Relaxed structures: amorphous Si oxynitride with 14% N

A learned potential made each cell by melting and quenching, and DFT then relaxed it at 0 K.

A cell of the glass, with its volume free (N10O57Si36), relaxed in r2SCAN+rVV10:
103
Lattice="11.132 0 0 0 11.132 0 0 0 11.132" pbc="T T T"
O 6.471 1.202 0.08
O 6.024 3.81 0.203
O 8.33 5.817 0.173
O 10.169 10.004 0.436
Si 4.555 3.431 0.871
Si 6.645 8.21 0.901
N 5.804 9.655 0.908
Si 9.396 4.976 1.032
O 3.027 8.878 0.981
Si 5.836 0.21 1.169
Si 1.876 7.735 1.261
O 3.459 4.519 1.37
O 4.182 0.173 1.477
O 8.119 8.333 1.609
Si 4.227 9.668 1.666
O 8.605 3.752 1.806
O 5.736 7.231 1.889
O 0.628 8.526 1.921
Si 10.898 9.902 1.904
O 0.776 0.033 2.222
O 4.94 2.67 2.245
O 10.085 5.887 2.187
O 2.599 6.794 2.339
O 6.487 0.623 2.618
Si 3.085 5.33 2.719
O 7.017 5.342 3.082
Si 5.77 6.292 3.176
Si 8.522 8.669 3.153
Si 7.948 4.03 3.273
O 4.529 9.264 3.251
N 9.826 9.744 3.311
Si 5.842 1.91 3.364
O 4.502 5.403 3.495
Si 1.409 0.237 3.721
O 2.038 4.822 3.844
Si 9.772 6.012 3.782
O 7.182 9.296 3.811
O 7.088 2.823 3.863
O 2.382 1.512 3.978
O 8.801 7.296 3.987
O 2.149 9.951 4.086
O 9.103 4.594 4.256
Si 5.698 9.051 4.318
O 4.923 1.537 4.628
O 11.088 6.227 4.617
O 5.718 7.292 4.602
O 0.126 0.365 4.718
O 2.228 7.286 4.925
Si 1.453 5.853 4.996
Si 10.391 10.143 4.962
Si 3.429 1.815 5.208
Si 1.882 8.84 5.271
O 0.275 8.997 5.553
O 5.518 9.76 5.722
O 3.412 3.299 5.836
O 9.265 10.34 6.11
O 7.159 5.781 6.165
Si 5.724 6.507 6.201
O 4.393 5.636 6.336
O 3.073 0.786 6.4
O 2.858 9.191 6.477
N 1.549 5.102 6.552
Si 3.221 4.569 6.843
O 9.838 5.582 6.894
O 5.86 7.706 7.219
O 7.988 3.708 7.265
Si 8.282 5.295 7.261
Si 5.865 9.329 7.269
O 0.501 0.876 7.45
O 8.355 1.16 7.623
Si 0.116 5.095 7.643
Si 8.678 10.702 7.592
Si 2.151 0.693 7.724
O 7.291 9.879 7.717
Si 3.155 9.177 8.108
Si 7.771 2.501 8.288
O 4.706 9.748 8.255
N 10.787 3.573 8.376
O 3.623 4.234 8.379
Si 0.444 2.069 8.576
O 2.374 10.526 8.602
N 2.15 2.084 8.699
O 7.943 6.019 8.684
N 2.811 7.75 8.791
O 6.236 2.397 8.886
O 9.534 10.335 8.913
N 0.444 6.084 8.965
Si 2.948 3.283 9.535
Si 1.355 7.498 9.463
O 0.441 8.857 9.612
N 8.356 2.92 9.894
O 10.804 1.759 9.998
Si 10.03 3.217 9.967
O 9.192 7.992 10.02
Si 8.083 6.836 10.073
Si 10.115 9.327 10.055
O 1.885 4.168 10.343
Si 6.746 2.627 10.456
Si 0.777 5.328 10.481
O 6.712 7.58 10.547
O 3.904 2.684 10.716
N 10.558 4.403 11.09
N 1.37 6.798 11.106

A cell of the glass, with its volume free (N10O57Si36), relaxed in r2SCAN+rVV10:
103
Lattice="11.4118 0 0 0 11.4118 0 0 0 11.4118" pbc="T T T"
O 10.194 10.332 0.044
O 1.165 6.163 0.232
Si 7.986 7.709 0.193
O 9.616 7.722 0.282
Si 4.121 4.193 0.547
O 0.713 8.836 0.536
O 5.361 9.347 0.581
Si 0.252 10.372 0.734
Si 1.502 7.577 1.047
N 3.165 7.971 1.137
O 3.304 0.492 1.191
O 7.349 2.04 1.246
O 4.55 2.809 1.249
O 7.231 10.864 1.37
Si 1.645 5.325 1.58
O 7.325 8.185 1.618
N 3.419 5.215 1.698
Si 6.4 9.53 1.77
O 9.478 0.644 1.934
O 0.841 3.999 1.892
Si 7.892 0.735 2.084
Si 3.79 1.703 2.147
Si 3.36 6.811 2.373
N 0.374 10.643 2.45
N 1.615 6.736 2.6
O 11.398 1.878 2.895
Si 10.701 0.464 2.98
O 2.587 2.378 2.982
Si 1.093 2.973 3.123
O 4.861 1.103 3.153
N 5.634 9.886 3.266
O 4.426 7.365 3.449
N 7.417 0.748 3.723
O 2.875 9.494 3.769
Si 1.357 10.138 3.836
Si 5.824 0.084 3.931
Si 4.409 8.907 4.025
O 10.004 0.267 4.437
O 0.775 3.693 4.521
O 1.563 0.149 4.619
O 0.339 9.258 4.746
Si 8.604 0.935 4.964
O 8.957 2.466 5.408
O 5.305 0.044 5.452
O 4.91 8.796 5.541
O 4.111 2.308 5.962
Si 0.901 3.51 6.128
O 8.003 0.078 6.174
Si 1.495 0.409 6.231
Si 11.187 9.419 6.274
O 2.374 4.253 6.407
O 9.554 9.428 6.414
Si 4.397 0.821 6.53
O 1.111 1.938 6.493
O 7.971 4.671 6.513
O 6.455 6.817 6.495
Si 9.16 3.527 6.633
O 5.19 4.567 6.591
O 2.983 0.077 6.813
Si 3.855 3.664 6.813
Si 5.646 8.189 6.85
N 10.824 3.99 6.94
O 0.376 10.836 6.85
Si 6.566 5.313 7.053
O 0.373 8.192 7.081
Si 8.267 10.17 7.061
N 6.838 9.242 7.545
O 4.339 7.808 7.731
O 5.238 0.916 7.902
O 8.618 2.72 7.978
O 3.757 3.279 8.398
Si 11.237 4.632 8.591
Si 0.339 7.671 8.632
O 8.447 10.72 8.6
O 6.589 5.338 8.711
N 11.113 6.203 8.813
O 1.26 3.888 8.882
O 3.279 5.692 8.951
Si 3.415 7.295 8.95
O 1.937 7.92 9.079
Si 7.182 9.818 9.186
Si 2.765 4.205 9.306
O 10.813 8.801 9.417
Si 5.118 0.645 9.476
Si 9.012 2.913 9.503
O 10.294 3.782 9.693
O 5.885 10.643 9.741
O 3.583 0.808 9.992
O 4.397 7.682 10.2
O 5.961 1.744 10.334
Si 6.704 5.123 10.289
O 8.684 1.601 10.397
O 7.672 3.713 10.426
N 8.002 8.897 10.353
Si 9.763 8.991 10.611
O 3.142 9.905 10.777
O 2.954 3.858 10.876
Si 7.299 2.145 11.073
O 5.398 4.718 11.109
O 7.414 6.279 11.117
Si 2.773 0.004 11.152
O 1.154 0.023 11.28
Si 4.041 8.725 11.371

A cell of the glass, with its volume free (N8O54Si33), relaxed in r2SCAN+rVV10:
95
Lattice="11.3637 0 0 0 11.3637 0 0 0 11.3637" pbc="T T T"
Si 7.416 2.72 0.039
O 6.906 4.252 0.001
O 9.007 2.573 0.158
Si 5.588 5.15 0.247
O 5.965 6.737 0.226
Si 2.788 5.369 0.306
O 11.159 8.817 0.267
Si 10.147 7.474 0.419
O 11.223 3.799 0.77
O 2.954 6.87 0.887
Si 5.202 1.162 1.027
O 6.667 1.853 1.191
O 6.982 9.164 1.292
Si 9.967 2.994 1.385
O 2.546 4.308 1.495
Si 6.284 7.673 1.483
O 4.164 2.236 1.686
O 5.099 4.743 1.792
O 9.622 7.401 1.934
O 5.095 11.173 1.892
O 10.57 1.718 2.146
O 1.03 11.197 2.064
Si 3.885 3.746 2.236
Si 3.352 7.733 2.212
N 4.909 8.407 2.243
O 2.259 8.921 2.199
O 8.914 3.775 2.34
Si 5.884 9.855 2.345
O 7.175 6.761 2.467
Si 0.948 9.686 2.627
Si 0.433 1.078 2.948
O 1.67 2.127 3.146
Si 8.599 7.091 3.169
O 3.183 6.731 3.461
O 6.697 10.219 3.702
N 11.349 9.267 3.824
N 3.41 4.034 3.9
Si 8.647 4.193 3.884
O 9.041 5.762 3.94
Si 1.908 3.327 4.184
O 8.354 8.257 4.253
O 11.35 0.59 4.408
O 7.112 3.979 4.4
Si 3.618 5.666 4.582
Si 7.855 9.72 4.741
O 9.623 3.27 4.768
O 5.196 5.716 4.932
Si 10.829 10.462 4.88
O 9.191 10.612 4.889
N 0.921 3.869 5.267
Si 6.163 4.585 5.571
Si 10.749 3.779 5.835
O 2.772 6.097 5.883
O 10.149 5.248 6.226
O 7.095 9.789 6.194
O 5.233 3.417 6.289
O 0.162 10.296 6.372
O 10.696 7.897 6.603
O 7.054 5.301 6.728
O 10.659 2.873 7.173
Si 10.636 6.395 7.2
O 1.846 8.31 7.218
Si 2.183 6.706 7.262
Si 0.336 8.988 7.294
O 0.777 5.999 7.678
Si 7.62 9.898 7.715
O 9.162 10.481 7.776
Si 4.866 3.135 7.859
O 5.106 1.58 8.273
O 3.38 3.626 8.339
O 8.454 3.82 8.348
Si 7.233 4.846 8.283
O 7.623 8.396 8.298
O 3.228 6.267 8.427
O 9.619 6.5 8.427
Si 9.848 3.051 8.543
O 5.867 4.092 8.694
O 11.327 9.172 8.896
N 7.133 11.122 8.892
O 9.521 1.546 8.994
Si 8.893 0.096 9.074
Si 8.418 7.289 9.17
Si 3.131 4.91 9.329
O 7.35 6.077 9.328
Si 6.015 0.937 9.473
O 10.724 3.923 9.58
O 7.056 2.056 9.991
Si 10.378 9.298 10.221
O 9.686 10.757 10.322
N 1.721 5.002 10.382
N 9.158 8.057 10.492
N 4.17 4.961 10.705
O 5.04 0.73 10.806
Si 0.094 4.697 10.779
O 10.819 6.109 11.28
